Relaxed point defects in Al2P3S9 (C2)

Each is one defect in a periodic cell, named by the atoms that it adds and removes. Nearby atoms may have rearranged, and its site needn't be the most stable one. Unless it was free, the lattice is the bulk crystal's, which may come from another functional.

One Al vacancy (Al7P12S36, charge +1, atomic moments summing to 1.3 μB), loosely relaxed in r2SCAN+rVV10:
55
Lattice="0 -10.1518 0 6.8437 -5.0759 6.4162 -3.8921 0 12.8645" pbc="T T T"
P -0.067 -3.078 1.06
S 0.981 -4.894 1.358
S 0.651 -8.186 1.625
S 0.994 -1.673 1.861
S 2.846 -8.332 4.776
S 2.966 -11.629 4.919
S -0.117 -10.005 4.874
S 3.052 -4.898 4.943
S 0.115 -3.368 4.947
S 0.021 -6.558 4.981
P 3.96 -13.312 5.35
P 0.936 -8.384 5.368
Al 3.788 -9.826 6.391
Al -1.947 -6.637 6.465
Al 1.167 -4.921 6.476
P 4.194 -13.314 7.513
P 1.005 -8.314 7.529
P -2.023 -3.266 7.535
S 5.846 -14.664 7.872
S 4.92 -11.45 7.923
S -1.035 -8.403 7.942
S 4.814 -8.244 7.891
S 1.997 -9.979 8.021
S -0.887 -4.967 7.962
S 1.863 -6.581 8.057
S -1.079 -1.6 8.102
S 2.392 -3.561 8.252
S -2.377 -9.831 11.223
S 4.042 -6.682 11.21
S -1.89 -3.335 11.228
S 1.071 -11.637 11.267
S 0.83 -8.443 11.251
S 0.936 -4.895 11.281
S 3.967 -13.469 11.394
S 3.871 -10.051 11.366
S -1.931 -6.515 11.354
P -1.124 -8.387 11.744
P 4.994 -8.341 11.792
P 1.922 -3.221 11.789
Al 1.825 -9.999 12.841
Al -0.903 -4.802 12.85
Al 4.889 -5.124 12.869
P 1.979 -13.495 13.946
P -1.015 -8.388 13.918
S 2.902 -11.668 14.359
S 2.86 -8.466 14.39
S 3.031 -4.972 14.408
S -0.052 -10.027 14.462
S 0.055 -3.347 14.508
S -0.392 -6.618 14.566
S 2.055 -6.733 17.216
S 2.045 -13.228 17.601
S 1.884 -9.976 17.77
P 2.992 -8.206 18.059
Al 2.911 -11.583 19.172

One Al vacancy (Al7P12S36, charge +3), loosely relaxed in r2SCAN+rVV10:
55
Lattice="0 -10.1518 0 6.8437 -5.0759 6.4162 -3.8921 0 12.8645" pbc="T T T"
P -0.064 -3.03 1.123
S 1.013 -4.83 1.42
S 0.663 -8.135 1.705
S 0.99 -1.648 1.971
S 3.359 -11.729 4.693
S 2.86 -8.417 4.758
S -0.108 -10.042 4.881
S 3.089 -5.002 4.929
S 0.043 -6.576 4.972
S 0.151 -3.381 4.957
P 0.941 -8.412 5.362
P 4.024 -3.317 5.367
Al 3.809 -9.786 6.438
Al -1.947 -6.648 6.449
Al 1.157 -4.966 6.506
Al -1.948 -0.063 6.459
P 4.222 -13.334 7.532
P 1 -8.345 7.526
P -2.033 -3.275 7.522
S 4.919 -11.447 7.915
S -1.04 -8.421 7.931
S 4.812 -8.187 7.91
S 5.869 -14.637 7.976
S 1.995 -10.03 7.98
S -0.911 -4.985 7.958
S 1.859 -6.617 8.071
S -1.099 -1.619 8.12
S 2.395 -3.553 8.215
S 0.583 -8.605 11.115
S 1.094 -11.659 11.225
S 4.091 -6.681 11.168
S 3.868 -10.047 11.331
S 0.911 -4.891 11.266
S -1.865 -3.267 11.265
S 3.987 -13.487 11.364
S -2.912 -9.594 11.358
S -1.963 -6.395 11.374
P 5.004 -8.351 11.768
P -1.262 -8.274 11.78
P 1.952 -3.244 11.764
Al 1.797 -10.031 12.829
Al -0.867 -4.741 12.89
P 1.997 -13.492 13.928
P -1.059 -8.366 13.943
S 2.911 -11.664 14.339
S 2.825 -8.45 14.323
S -0.122 -10.044 14.397
S 3.024 -4.982 14.386
S 0.081 -3.318 14.52
S -0.396 -6.607 14.585
S 2.041 -6.782 17.1
S 2.294 -13.253 17.596
S 1.899 -9.948 17.817
P 3.006 -8.167 18.06
Al 2.945 -11.49 19.273

One Al vacancy (Al7P12S36, charge -1, atomic moments summing to 1.3 μB), relaxed in r2SCAN+rVV10:
55
Lattice="0 -10.1518 0 6.8437 -5.0759 6.4162 -3.8921 0 12.8645" pbc="T T T"
Al -0.004 -9.993 0.019
P -0.007 -3.228 1.111
S 0.988 -8.446 1.61
S 1.107 -4.86 1.554
S 0.869 -1.484 1.599
S 3.083 -11.593 4.79
S 2.898 -8.378 4.83
S 2.847 -4.828 4.803
S 0.048 -3.358 4.844
S -0.11 -9.988 4.87
S 0.02 -6.573 4.948
P 3.922 -3.196 5.308
P 0.975 -8.381 5.36
Al -1.939 -10.154 6.426
Al 3.902 -10.001 6.447
Al -1.942 -6.635 6.425
Al 1.109 -4.871 6.439
P 3.923 -13.373 7.504
P 1.038 -8.275 7.52
P -2.009 -3.232 7.506
S -1.011 -8.37 7.92
S -0.909 -4.96 7.905
S 4.777 -11.62 8.001
S 2.022 -9.925 8.049
S 4.895 -8.442 8.029
S 1.873 -6.531 8.014
S 4.973 -4.874 7.961
S 1.969 -3.309 7.995
S -1.039 -1.572 8.047
S 4.008 -6.643 11.206
S 0.927 -4.843 11.229
S 3.97 -13.445 11.343
S 1.08 -11.607 11.27
S -2.058 -9.92 11.29
S 0.981 -8.399 11.27
S -1.809 -6.534 11.266
S -1.935 -3.349 11.269
S 3.858 -10.03 11.36
P -0.973 -8.289 11.767
P 4.961 -8.309 11.758
P 1.924 -3.197 11.756
Al 1.852 -9.95 12.849
Al -0.941 -4.921 12.848
P 1.994 -13.465 13.915
P -0.965 -8.281 13.969
S 2.952 -11.659 14.331
S 0.098 -9.934 14.439
S 2.91 -8.433 14.432
S 3.071 -4.933 14.385
S -0.111 -6.531 14.474
S 0.079 -3.313 14.464
S 1.986 -13.483 17.689
S 1.853 -9.922 17.715
S 2.104 -6.545 17.684
P 2.959 -8.294 18.175

One Al vacancy (Al7P12S36, charge -3), loosely relaxed in r2SCAN+rVV10:
55
Lattice="0 -10.1518 0 6.8437 -5.0759 6.4162 -3.8921 0 12.8645" pbc="T T T"
P 0 -3.229 1.082
S 0.98 -8.403 1.558
S 1.11 -4.843 1.574
S 0.842 -1.474 1.584
S 2.884 -8.394 4.81
S 0.046 -3.363 4.846
S 3.039 -11.614 4.858
S -0.116 -9.992 4.888
S 2.866 -4.859 4.87
S 0.013 -6.57 4.963
P 3.932 -13.35 5.35
P 0.98 -8.383 5.36
Al -1.943 -10.143 6.431
Al 3.964 -10.017 6.426
Al -1.943 -6.633 6.427
Al 1.131 -4.86 6.44
P 3.936 -13.378 7.524
P 1.042 -8.283 7.52
P -2.015 -3.234 7.508
S -1.014 -8.369 7.917
S -0.905 -4.957 7.905
S 2.025 -9.926 8.041
S 4.885 -8.437 7.995
S 1.857 -6.534 8.027
S 5.003 -4.852 8.012
S 1.969 -3.33 8.018
S -1.045 -1.571 8.048
S 4.744 -11.613 8.05
S 4.004 -6.642 11.226
S -1.781 -6.531 11.228
S 0.935 -4.843 11.229
S 1.102 -11.607 11.254
S -2.049 -9.922 11.261
S 0.99 -8.408 11.261
S -1.923 -3.358 11.278
S 3.974 -13.445 11.356
S 3.861 -10.027 11.367
P -0.979 -8.3 11.749
P 4.97 -8.308 11.763
P 1.919 -3.204 11.757
Al 1.83 -9.936 12.84
Al -1.003 -4.934 12.85
Al -3.89 -10.002 12.862
P 1.98 -13.456 13.917
P -0.974 -8.271 13.924
S 2.951 -11.649 14.32
S 0.086 -9.937 14.398
S 2.91 -8.432 14.427
S -0.078 -6.537 14.413
S 3.073 -4.917 14.387
S 0.076 -3.312 14.468
S 1.977 -13.486 17.71
S 1.849 -9.911 17.699
S 2.118 -6.545 17.687
P 2.961 -8.299 18.188

One Al vacancy (Al7P12S36, charge +2, atomic moments summing to 0.6 μB), loosely relaxed in r2SCAN+rVV10:
55
Lattice="0 -10.1518 0 6.8437 -5.0759 6.4162 -3.8921 0 12.8645" pbc="T T T"
P -0.067 -3.03 1.107
S 1.016 -4.828 1.422
S 0.671 -8.128 1.701
S 0.988 -1.632 1.933
S 3.283 -11.733 4.739
S 2.854 -8.417 4.749
S -0.101 -10.056 4.877
S 0.042 -6.591 4.966
S 3.114 -5.014 4.96
S 0.156 -3.393 4.961
P 0.94 -8.43 5.355
P 4.007 -3.302 5.38
Al 6.842 -11.479 6.413
Al 3.818 -9.785 6.421
Al -1.944 -6.655 6.435
Al -1.945 -0.079 6.441
Al 1.145 -4.97 6.49
P 4.225 -13.324 7.539
P 1.004 -8.347 7.514
P -2.039 -3.286 7.511
S 4.919 -11.437 7.923
S -1.038 -8.428 7.917
S 4.813 -8.213 7.929
S 5.881 -14.627 7.956
S 2.004 -10.023 7.979
S -0.911 -4.992 7.957
S 1.86 -6.615 8.059
S -1.105 -1.627 8.11
S 2.402 -3.56 8.228
S 0.563 -8.622 11.089
S 1.088 -11.666 11.241
S 4.071 -6.703 11.18
S 3.876 -10.058 11.327
S 0.93 -4.914 11.29
S -1.878 -3.224 11.269
S 3.983 -13.501 11.371
S -2.918 -9.575 11.366
S -1.962 -6.381 11.366
P 5.016 -8.362 11.771
P -1.268 -8.26 11.769
P 1.945 -3.248 11.772
Al 1.822 -10.033 12.81
Al -0.877 -4.708 12.87
P 2.005 -13.497 13.93
P -1.037 -8.352 13.93
S 2.919 -11.669 14.334
S 2.822 -8.461 14.316
S -0.112 -10.037 14.38
S 3.035 -4.984 14.399
S 0.089 -3.316 14.526
S -0.358 -6.6 14.551
S 1.999 -6.755 17.198
S 2.285 -13.231 17.598
S 1.909 -9.943 17.823
P 3.003 -8.156 18.099

One Al vacancy (Al7P12S36, charge -2, atomic moments summing to 0.7 μB), relaxed in r2SCAN+rVV10:
55
Lattice="0 -10.1518 0 6.8437 -5.0759 6.4162 -3.8921 0 12.8645" pbc="T T T"
Al 0.009 -9.983 0.008
P -0.004 -3.228 1.101
S 0.982 -8.422 1.59
S 1.118 -4.841 1.563
S 0.849 -1.475 1.591
S 3.063 -11.606 4.824
S 2.888 -8.388 4.827
S 2.856 -4.854 4.838
S 0.046 -3.367 4.839
S -0.112 -9.997 4.882
S 0.017 -6.575 4.957
P 3.926 -3.206 5.321
P 0.974 -8.387 5.364
Al -1.942 -10.151 6.429
Al 3.915 -10.01 6.435
Al -1.942 -6.634 6.426
Al 1.118 -4.867 6.437
P 3.932 -13.378 7.509
P 1.037 -8.277 7.523
P -2.007 -3.232 7.507
S -1.015 -8.369 7.921
S -0.903 -4.958 7.906
S 4.766 -11.614 8.007
S 4.892 -8.443 8.012
S 1.865 -6.531 8.021
S 4.992 -4.866 7.977
S 1.973 -3.316 8.003
S 2.023 -9.923 8.051
S -1.042 -1.57 8.052
S 4.006 -6.643 11.217
S 0.929 -4.833 11.22
S 3.973 -13.447 11.348
S 1.094 -11.6 11.259
S -2.03 -9.938 11.3
S 0.989 -8.388 11.277
S -1.803 -6.533 11.268
S -1.937 -3.363 11.257
S 3.861 -10.029 11.364
P -0.971 -8.296 11.773
P 4.967 -8.309 11.761
P 1.922 -3.194 11.753
Al 1.84 -9.937 12.844
Al -0.956 -4.93 12.847
P 1.985 -13.458 13.912
P -0.973 -8.276 13.953
S 2.949 -11.652 14.323
S 0.101 -9.928 14.432
S 2.916 -8.432 14.434
S 3.07 -4.922 14.387
S -0.103 -6.529 14.453
S 0.074 -3.302 14.453
S 1.971 -13.52 17.676
S 1.841 -9.911 17.695
S 2.101 -6.541 17.692
P 2.958 -8.298 18.167

One P vacancy (Al8P11S36, charge +1), loosely relaxed in r2SCAN+rVV10:
55
Lattice="0 -10.1518 0 6.8437 -5.0759 6.4162 -3.8921 0 12.8645" pbc="T T T"
P -0.069 -3.24 1.095
S 1.045 -4.957 1.51
S 0.872 -8.338 1.562
S 0.874 -1.573 1.671
S 3.042 -11.639 4.83
S 2.904 -8.399 4.808
S 2.961 -4.91 4.849
S -0.096 -10.018 4.88
S 0.058 -6.593 4.943
S 0.146 -3.337 4.868
P 3.895 -3.215 5.349
P 0.982 -8.409 5.362
Al 3.788 -9.966 6.425
Al -1.883 -6.681 6.422
Al 6.807 -5.115 6.45
Al 1.143 -4.895 6.44
Al -1.937 -0.037 6.424
Al 6.824 -11.701 6.46
P 3.938 -13.447 7.513
P 1.035 -8.289 7.522
P -2.034 -3.292 7.462
S 4.847 -11.625 7.927
S -1.016 -8.399 7.926
S -0.912 -4.991 7.904
S 1.98 -9.967 8.049
S 4.839 -8.429 7.983
S 1.877 -6.552 8.035
S 5.055 -4.871 8.052
S 2.017 -3.314 8.06
S -1.133 -1.626 8.088
S 1.075 -11.619 11.235
S 4.03 -10.071 11.202
S 4.046 -6.672 11.173
S 0.958 -4.873 11.224
S 3.984 -13.461 11.326
S -1.897 -3.419 11.263
S 0.937 -8.337 11.392
S -1.962 -10.091 11.523
S -1.887 -6.656 11.481
P 5.053 -8.306 11.72
P 1.943 -3.216 11.732
P -0.967 -8.442 11.97
Al 2.162 -10.032 12.55
Al -0.848 -4.85 12.872
P 1.991 -13.457 13.894
S -0.926 -8.293 14.173
S 2.915 -11.621 14.274
S 2.833 -8.487 14.252
S 3.059 -4.916 14.398
S -0.083 -6.508 14.486
S 0.071 -3.263 14.463
S 2.079 -6.659 17.649
S 2.052 -13.459 17.82
S 1.915 -10.05 17.8
P 3.021 -8.331 18.211

One P vacancy (Al8P11S36, charge +3), loosely relaxed in r2SCAN+rVV10:
55
Lattice="0 -10.1518 0 6.8437 -5.0759 6.4162 -3.8921 0 12.8645" pbc="T T T"
P -0.058 -3.28 1.073
S 1.041 -5.035 1.477
S 0.382 -8.511 1.601
S 0.894 -1.616 1.636
S 3.025 -11.662 4.8
S 2.865 -8.383 4.79
S -0.096 -10.044 4.865
S 0.026 -6.598 4.939
S 2.993 -4.962 4.936
S 0.169 -3.31 4.923
P 3.889 -3.226 5.339
P 0.941 -8.413 5.355
Al 3.745 -9.91 6.385
Al -1.905 -6.682 6.42
Al 1.109 -4.938 6.439
Al 6.733 -11.733 6.455
P 3.928 -13.284 7.515
P 0.98 -8.342 7.523
P -2.03 -3.296 7.476
S 4.778 -11.479 7.937
S -1.081 -8.42 7.926
S -0.916 -4.998 7.921
S 1.951 -10.004 8.022
S 4.842 -8.387 7.964
S 1.829 -6.605 8.048
S -1.184 -1.607 8.119
S 5.412 -14.701 8.151
S 2.102 -3.462 8.182
S 1.098 -11.602 11.185
S 4.049 -10.075 11.205
S 4.036 -6.686 11.172
S 0.951 -4.855 11.171
S -1.919 -3.413 11.188
S 3.975 -13.482 11.354
S 0.972 -8.294 11.363
S -1.789 -10.1 11.638
S -1.904 -6.688 11.566
P 5.063 -8.312 11.734
P 1.928 -3.202 11.706
P -0.881 -8.396 12.109
Al 2.161 -10.006 12.515
Al -3.814 -0.121 12.748
Al 4.896 -5.153 12.815
Al -0.867 -4.812 12.762
P 1.935 -13.419 13.876
S 2.878 -11.63 14.302
S 2.833 -8.534 14.27
S -0.573 -8.202 14.281
S 0.191 -6.383 14.436
S 2.931 -4.938 14.41
S -0.002 -3.288 14.436
S 2.071 -6.683 17.624
S 2.036 -13.471 17.782
S 1.882 -10.068 17.774
P 3.009 -8.367 18.181

One P vacancy (Al8P11S36, charge -1), loosely relaxed in r2SCAN+rVV10:
55
Lattice="0 -10.1518 0 6.8437 -5.0759 6.4162 -3.8921 0 12.8645" pbc="T T T"
Al 0.12 -6.589 0.185
S -0.072 -2.361 1.132
S 0.926 -8.611 1.468
S 1.158 -5.199 1.535
S 2.899 -8.245 4.766
S 2.906 -4.696 4.791
S 0.042 -3.318 4.81
S 3.073 -11.416 4.876
S -0.059 -9.961 4.902
S 0.021 -6.525 4.933
P 3.868 -13.178 5.348
P 0.994 -8.316 5.348
Al -1.917 -10.14 6.432
Al -1.927 -6.615 6.427
Al 1.112 -4.762 6.41
Al 3.932 -9.717 6.458
P 3.93 -13.313 7.506
P 1.077 -8.166 7.508
P -2.023 -3.227 7.493
S -0.96 -8.339 7.935
S -0.887 -4.925 7.897
S 4.958 -4.844 7.884
S 4.91 -11.561 7.995
S 4.876 -8.137 7.986
S 1.874 -6.403 7.987
S 1.996 -3.179 8.038
S 2.149 -9.764 8.079
S -1.051 -1.57 8.057
S -2.114 -10.01 11.215
S 0.921 -8.454 11.189
S 4.003 -6.612 11.223
S 1.108 -11.644 11.255
S -1.9 -6.607 11.348
S 0.933 -4.898 11.325
S 3.973 -13.455 11.376
S 3.859 -10.018 11.351
S -1.835 -3.271 11.541
P -1.008 -8.425 11.744
P 4.96 -8.286 11.746
P 1.913 -3.236 11.799
Al 1.843 -9.973 12.837
Al -0.936 -4.989 13.063
P -0.918 -8.408 13.91
P 2.014 -13.465 13.961
S 2.966 -11.643 14.339
S 0.012 -10.121 14.371
S 2.895 -8.437 14.406
S 0.095 -6.764 14.385
S 3.131 -4.904 14.429
S 0.136 -3.384 14.614
S 2.101 -6.627 17.439
S 2.016 -13.269 17.788
S 2.018 -9.861 18.019
P 3.08 -8.112 18.4
Al 2.774 -5.021 19.061

One P vacancy (Al8P11S36, charge -3), loosely relaxed in r2SCAN+rVV10:
55
Lattice="0 -10.1518 0 6.8437 -5.0759 6.4162 -3.8921 0 12.8645" pbc="T T T"
P -0.057 -3.239 1.136
S 0.978 -8.309 1.334
S 1.038 -4.937 1.549
S 0.841 -1.573 1.752
S 3.001 -11.568 4.821
S 2.883 -8.352 4.77
S 2.872 -4.823 4.772
S -0.106 -9.978 4.857
S 0.021 -6.555 4.927
S 0.035 -3.348 4.86
P 3.89 -13.31 5.274
P 0.974 -8.365 5.332
Al 3.834 -9.934 6.392
Al 1.107 -4.846 6.41
P 3.943 -13.439 7.436
P 1.014 -8.252 7.496
P -2.039 -3.229 7.534
S 4.86 -11.635 7.877
S -1.02 -8.348 7.912
S -0.892 -4.954 7.892
S 4.945 -4.925 7.932
S 1.979 -9.917 8.019
S 4.818 -8.434 7.984
S 1.889 -6.523 7.976
S 2.008 -3.259 7.981
S -1.042 -1.56 8.038
S 1.003 -4.867 11.119
S 1.111 -11.61 11.157
S 4.004 -6.643 11.218
S 3.996 -13.435 11.326
S 3.86 -10.021 11.348
S -1.876 -3.279 11.345
S 0.814 -8.377 11.438
S -1.923 -6.626 11.478
S -1.986 -9.828 11.609
P 1.919 -3.197 11.675
P 4.944 -8.313 11.784
Al 4.891 -15.219 12.83
Al 4.869 -11.689 12.828
Al 1.722 -9.903 12.811
P -0.89 -8.356 12.827
Al -3.771 -6.662 12.841
Al -0.873 -4.995 12.756
Al -3.781 -10.07 12.944
P 1.974 -13.462 13.844
S -0.159 -6.685 14.064
S -0.03 -9.842 14.198
S 2.919 -11.652 14.272
S 3.07 -4.916 14.348
S 0.079 -3.337 14.417
S 2.906 -8.456 14.479
S 1.994 -13.442 17.693
S 2.091 -6.609 17.7
S 1.928 -9.999 17.82
P 3.038 -8.269 18.249

One P vacancy (Al8P11S36, charge -5), loosely relaxed in r2SCAN+rVV10:
55
Lattice="0 -10.1518 0 6.8437 -5.0759 6.4162 -3.8921 0 12.8645" pbc="T T T"
S 0.885 -5.009 1.282
S 0.819 -1.719 1.341
S 0.939 -8.422 1.388
S 2.822 -8.382 4.651
S 0.113 -3.331 4.71
S -0.192 -9.918 4.839
S 2.923 -11.671 4.899
S 0.016 -6.526 4.91
S 2.934 -4.9 4.877
P 0.949 -8.353 5.295
P 3.876 -3.201 5.387
Al 3.933 -9.936 6.283
Al 1.128 -4.773 6.39
P -1.949 -3.142 7.364
P 1.046 -8.247 7.461
P 3.966 -13.459 7.554
S 4.998 -8.434 7.579
S -0.776 -4.83 7.815
S 4.869 -11.663 7.946
S -0.985 -8.298 7.906
S -0.904 -1.519 7.883
S 2.039 -9.897 7.961
S 1.887 -6.501 7.953
S 5.015 -4.924 8.025
S 2.017 -3.306 8.065
S 4.072 -6.578 11.09
S -2.064 -9.997 11.174
S 3.914 -9.927 11.159
S 0.973 -8.382 11.19
S -1.869 -6.597 11.256
S 0.926 -4.743 11.449
S 3.861 -13.401 11.534
S 1.077 -11.587 11.475
P 5.023 -8.256 11.607
S -2.129 -3.418 11.573
P -0.978 -8.41 11.692
P 1.847 -13.288 12.243
Al 4.906 -11.599 12.795
Al -3.865 -0.118 12.839
Al 4.79 -15.154 12.892
Al 1.966 -9.906 12.869
Al -1.012 -4.875 12.922
P -0.915 -8.34 13.865
S 3.26 -11.226 14.208
S 2.966 -8.154 14.224
S 0.089 -9.977 14.423
S -0.069 -6.631 14.392
S 3.044 -5.078 14.388
P 1.871 -13.454 14.493
S -0.182 -3.536 14.599
S 1.998 -13.468 17.812
S 1.915 -10.049 17.826
S 2.114 -6.747 17.87
Al 2.929 -11.619 19.165
P 2.938 -8.24 19.229

One P vacancy (Al8P11S36, charge +2, atomic moments summing to 0.7 μB), loosely relaxed in r2SCAN+rVV10:
55
Lattice="0 -10.1518 0 6.8437 -5.0759 6.4162 -3.8921 0 12.8645" pbc="T T T"
P -0.063 -3.286 1.077
S 1.035 -5.035 1.493
S 0.381 -8.555 1.608
S 0.883 -1.62 1.64
S 3.023 -11.663 4.802
S 2.868 -8.379 4.782
S -0.104 -10.037 4.884
S 0.027 -6.595 4.936
S 2.995 -4.958 4.94
S 0.162 -3.327 4.902
P 3.889 -3.221 5.342
P 0.947 -8.41 5.354
Al 3.747 -9.912 6.373
Al -1.907 -6.68 6.427
Al 1.108 -4.93 6.439
Al 6.749 -11.748 6.465
P 3.925 -13.288 7.511
P 0.997 -8.313 7.516
P -2.033 -3.287 7.47
S 4.782 -11.484 7.931
S -1.054 -8.406 7.927
S -0.917 -4.99 7.917
S 1.962 -9.983 8.017
S 4.838 -8.392 7.951
S 1.846 -6.576 8.039
S -1.151 -1.614 8.1
S 5.372 -4.566 8.152
S 2.088 -3.433 8.164
S 1.1 -11.605 11.188
S 4.042 -10.068 11.202
S 4.046 -6.677 11.17
S 0.957 -4.858 11.185
S -1.91 -3.422 11.216
S 3.983 -13.469 11.339
S 0.957 -8.311 11.36
S -1.811 -10.103 11.608
S -1.906 -6.69 11.57
P 5.059 -8.307 11.728
P 1.937 -3.203 11.713
P -0.893 -8.41 12.112
Al 2.158 -10.001 12.526
Al 4.886 -5.127 12.839
Al -0.849 -4.827 12.806
Al -3.811 -0.129 12.758
P 1.96 -13.434 13.877
S 2.887 -11.616 14.28
S 2.836 -8.505 14.267
S -0.658 -8.258 14.266
S 2.993 -4.92 14.399
S 0.027 -3.252 14.423
S 0.105 -6.42 14.46
S 2.08 -6.691 17.621
S 2.037 -13.478 17.787
S 1.891 -10.074 17.773
P 3.017 -8.375 18.187

One P vacancy (Al8P11S36, charge -2, atomic moments summing to 0.6 μB), loosely relaxed in r2SCAN+rVV10:
55
Lattice="0 -10.1518 0 6.8437 -5.0759 6.4162 -3.8921 0 12.8645" pbc="T T T"
Al 0.095 -10.083 0.147
P -0.068 -3.241 1.141
S 0.994 -8.287 1.333
S 1.025 -4.94 1.548
S 0.829 -1.581 1.787
S 3.028 -11.593 4.797
S 2.872 -8.366 4.766
S 2.898 -4.848 4.775
S -0.108 -9.988 4.862
S 0.017 -6.556 4.927
S 0.046 -3.344 4.873
P 0.961 -8.37 5.336
P 3.9 -3.181 5.278
Al 3.813 -9.937 6.388
Al 1.113 -4.858 6.41
P 3.94 -13.435 7.443
P 1.014 -8.252 7.498
P -2.055 -3.239 7.527
S 4.848 -11.623 7.879
S -1.023 -8.355 7.914
S -0.912 -4.958 7.899
S 1.971 -9.923 8.02
S 4.808 -8.424 7.967
S 1.88 -6.522 7.991
S 4.948 -4.912 7.965
S 2.005 -3.26 7.978
S -1.08 -1.573 8.067
S 1.132 -11.617 11.102
S 1.001 -4.866 11.127
S 4.008 -6.64 11.214
S 3.999 -13.442 11.332
S 3.868 -10.016 11.333
S -1.878 -3.318 11.338
S 0.804 -8.309 11.421
S -1.924 -6.669 11.494
S -1.849 -9.935 11.74
P 1.928 -3.195 11.67
P 4.954 -8.304 11.779
Al 1.761 -9.897 12.709
Al 4.875 -11.694 12.831
P -0.89 -8.241 12.804
Al 4.891 -5.073 12.839
Al -0.838 -4.984 12.781
Al -3.81 -6.645 12.871
P 1.978 -13.445 13.839
S -0.145 -9.906 14.026
S -0.13 -6.693 14.105
S 2.904 -11.629 14.259
S 2.871 -8.442 14.426
S 3.063 -4.897 14.367
S 0.073 -3.318 14.403
S 2.013 -13.422 17.713
S 2.131 -6.575 17.715
S 1.926 -9.984 17.81
P 3.037 -8.265 18.255

One P vacancy (Al8P11S36, charge -4, atomic moments summing to 0.6 μB), loosely relaxed in r2SCAN+rVV10:
55
Lattice="0 -10.1518 0 6.8437 -5.0759 6.4162 -3.8921 0 12.8645" pbc="T T T"
P -0.053 -3.24 1.162
S 0.855 -8.309 1.414
S 1.037 -4.935 1.568
S 0.832 -1.566 1.779
S 2.987 -11.563 4.819
S 2.875 -8.354 4.777
S 2.86 -4.819 4.759
S -0.115 -9.98 4.858
S 0.018 -6.557 4.924
S 0.039 -3.345 4.867
P 3.888 -13.306 5.263
P 0.967 -8.369 5.332
Al 3.843 -9.942 6.397
Al 1.115 -4.852 6.406
P 3.936 -13.444 7.427
P 1.016 -8.254 7.497
P -2.027 -3.221 7.542
S 4.829 -11.634 7.876
S -1.015 -8.349 7.916
S -0.882 -4.953 7.887
S 4.897 -4.953 7.897
S 1.98 -9.917 8.024
S 4.814 -8.444 8.001
S 1.894 -6.528 7.979
S 1.992 -3.26 7.958
S -1.026 -1.551 8.034
S 1.124 -11.616 11.139
S 0.994 -4.867 11.094
S 4.004 -6.644 11.223
S 4 -13.44 11.328
S 3.878 -10.027 11.355
S 0.883 -8.392 11.405
S -1.99 -6.518 11.374
S -1.89 -3.224 11.406
S -2.008 -9.893 11.545
P 1.912 -3.208 11.658
P 4.949 -8.313 11.789
Al -0.897 -5.055 12.745
Al 4.883 -15.215 12.837
Al 4.881 -11.698 12.827
Al 1.719 -9.912 12.801
P -0.806 -8.4 12.825
Al -3.705 -6.692 12.835
Al -3.729 -10.044 12.949
P 1.972 -13.454 13.83
S -0.09 -6.608 14.124
S 0.02 -9.878 14.223
S 2.948 -11.655 14.252
S 3.068 -4.913 14.343
S 0.085 -3.286 14.386
S 2.923 -8.452 14.474
S 1.98 -13.448 17.678
S 2.028 -6.62 17.751
S 1.911 -9.998 17.853
P 3.018 -8.259 18.274

One P vacancy (Al8P11S36, charge -6, atomic moments summing to 0.6 μB), loosely relaxed in r2SCAN+rVV10:
55
Lattice="0 -10.1518 0 6.8437 -5.0759 6.4162 -3.8921 0 12.8645" pbc="T T T"
S 0.945 -5.092 1.339
S 0.841 -1.67 1.338
S 0.947 -8.424 1.369
S 2.819 -8.371 4.655
S 0.114 -3.335 4.715
S -0.192 -9.91 4.831
S 0.012 -6.517 4.918
S 2.936 -4.889 4.899
S 2.879 -11.674 4.971
P 0.951 -8.344 5.297
P 3.875 -3.186 5.421
Al 3.972 -9.918 6.316
Al 1.132 -4.778 6.403
P -1.959 -3.148 7.358
P 1.03 -8.261 7.466
P 3.977 -13.457 7.586
S 4.899 -8.414 7.653
S -0.782 -4.835 7.814
S -1.004 -8.296 7.898
S -0.9 -1.531 7.869
S 4.863 -11.656 7.985
S 1.965 -9.935 7.954
S 1.864 -6.512 7.974
S 5.023 -4.925 8.041
S 2.019 -3.328 8.093
S -2.07 -9.989 11.147
S 4.076 -6.581 11.084
S 3.913 -9.931 11.151
S 0.975 -8.404 11.172
S -1.858 -6.589 11.231
S 3.874 -13.396 11.535
S 1.081 -11.61 11.475
S 0.974 -4.782 11.47
S -2.053 -3.399 11.497
P 5.022 -8.263 11.6
P -0.983 -8.405 11.669
P 1.86 -13.31 12.244
Al 4.9 -11.591 12.8
Al -3.857 -0.103 12.833
Al 4.8 -15.159 12.883
Al 1.953 -9.91 12.858
Al -1.047 -4.844 12.904
P -0.912 -8.341 13.842
S 3.25 -11.206 14.205
S 2.955 -8.146 14.207
S -0.016 -6.656 14.341
S 0.083 -9.988 14.397
S 3.049 -5.101 14.37
P 1.892 -13.469 14.496
S -0.154 -3.549 14.605
S 1.994 -13.445 17.835
S 1.865 -10.117 17.778
S 2.097 -6.687 17.851
Al 2.932 -11.566 19.166
P 2.943 -8.176 19.205
